Ba4TiCoO8 (Cmmm)

Ba4TiCoO8 was built from Sr4TiCoO8 (Cmmm; itself a constructed crystal) by replacing Sr by Ba.

How was it computed?
We optimised the atoms and lattice with plane-wave PBEsol in VASP, keeping the symmetry. For comparison we relaxed it with the machine-learned potential PET-OMat-S.

Computing times, on virtual CPUs of a shared Intel Xeon server
Method | k-points | One run
PBEsol (VASP) | 7×7×6 | not given
HSE06 (VASP) | 4×4×4 | not given
PET-OMat-S | n/a | under 1 s on 1 CPU
PBEsol+DMFT (w2dynamics) | 6×6×6 | 20 min on 8 CPUs
One run is the wall time to compute the 14-atom cell from scratch, at fixed geometry with those k-points, plus any analysis of its bands, orbitals and charges, which differs between methods. DMFT's k-points and times are for primitive cells, which can have fewer atoms, and one run covers its bands and all the iterations of its loop.

PBEsol often misses the gap of magnetic compounds like this one. The density of states is a broadened average over interpolated bands, and can be 20% or more from the value at the Fermi level itself. The spins were started parallel, and another order may lie lower. The k-mesh alone can make changes of about 3% in the density of states, so its trend here is hardly resolved. A review of the runs doubts the density of states, as the average over energy may be far from the value at the Fermi level itself, and can even change the other way.

Where are the atoms?
The crystal is orthorhombic (Cmmm). Its primitive cell in POSCAR format:
Ba4TiCoO8
1.0
2.7715 -6.5668 0
2.7715 6.5668 0
0 0 5.5378
O Ti Co Ba
8 1 1 4
Direct
0.856 0.144 0
0.144 0.856 0
0.6497 0.3503 0.5
0.3503 0.6497 0.5
0.2471 0.2471 0.2451
0.7529 0.7529 0.7549
0.7529 0.7529 0.2451
0.2471 0.2471 0.7549
0.5 0.5 0.5
0 0 0
0.6434 0.3566 0
0.3566 0.6434 0
0.8573 0.1427 0.5
0.1427 0.8573 0.5

What does the calculation predict?
Formation energy (eV/atom): PBEsol gives −2.612
Spin moment per atom (μB): PBEsol gives 0.07
Volume per atom (Å³): PBEsol gives 14.40, PET-OMat-S gives 15.40
Bulk modulus (GPa): PET-OMat-S gives 88
Density of states within 0.4 eV of E_F (states/eV per atom): PBEsol gives 0.32

It has no band gap in PBEsol, and the states at the Fermi level are mainly Co d and O p. Dynamical mean-field theory (PBEsol+DMFT in w2dynamics; U = 8.1 eV and J = 0.88 eV on Co d; a static U of 8 eV on O p) describes the paramagnet at 600 K. Such results depend on U and J, and a gap is typically 0.6 eV off. The paramagnet is an insulator, whose states are 68% Co d just below the gap and 73% just above. It has a gap of about 0.7 eV and unscreened d moments of up to 1.1 μB.

What is known of its stability?
At 0 K, PET-OMat-S finds it unstable, with imaginary vibration at the zone centre (down to 33i cm⁻¹).